Relaxed crystal structures

Zn3BeS4 (Pmn21), relaxed in r2SCAN:
{"group": "Pmn2_1", "cell": {"a": 7.418, "b": 6.422, "c": 6.101}, "sites": [["Be", "2a", 0, 0.8304, 0], ["Zn", "2a", 0, 0.1586, 0.5006], ["Zn", "4b", 0.2488, 0.3303, 0.002], ["S", "2a", 0, 0.8267, 0.3481], ["S", "2a", 0, 0.1411, 0.883], ["S", "4b", 0.2652, 0.3246, 0.3838]]}

Zn3BeSe4 (R3m), relaxed in r2SCAN:
{"group": "R3m", "cell": {"a": 3.92, "c": 38.523}, "sites": [["Be", "3a", 0, 0, 0], ["Zn", "3a", 0, 0, 0.2526], ["Zn", "3a", 0, 0, 0.4997], ["Zn", "3a", 0, 0, 0.747], ["Se", "3a", 0, 0, 0.0577], ["Se", "3a", 0, 0, 0.3162], ["Se", "3a", 0, 0, 0.5631], ["Se", "3a", 0, 0, 0.8103]]}

Zn3BeSe4 (I-42m), relaxed in r2SCAN:
{"group": "I-42m", "cell": {"a": 5.542, "c": 11.049}, "sites": [["Be", "2a", 0, 0, 0], ["Zn", "2b", 0, 0, 0.5], ["Zn", "4d", 0, 0.5, 0.25], ["Se", "8i", 0.2342, 0.2342, 0.1185]]}

Zn3BeSe4 (P-4m2), relaxed in r2SCAN:
{"group": "P-4m2", "cell": {"a": 3.906, "c": 33.507}, "sites": [["Be", "1a", 0, 0, 0], ["Be", "2f", 0.5, 0.5, 0.0726], ["Zn", "2e", 0, 0, 0.1522], ["Zn", "2f", 0.5, 0.5, 0.2391], ["Zn", "2e", 0, 0, 0.3261], ["Zn", "2f", 0.5, 0.5, 0.413], ["Zn", "1d", 0, 0, 0.5], ["Se", "2g", 0, 0.5, 0.0363], ["Se", "2g", 0, 0.5, 0.8916], ["Se", "2g", 0, 0.5, 0.1956], ["Se", "2g", 0, 0.5, 0.7174], ["Se", "2g", 0, 0.5, 0.3695], ["Se", "2g", 0, 0.5, 0.5435]]}
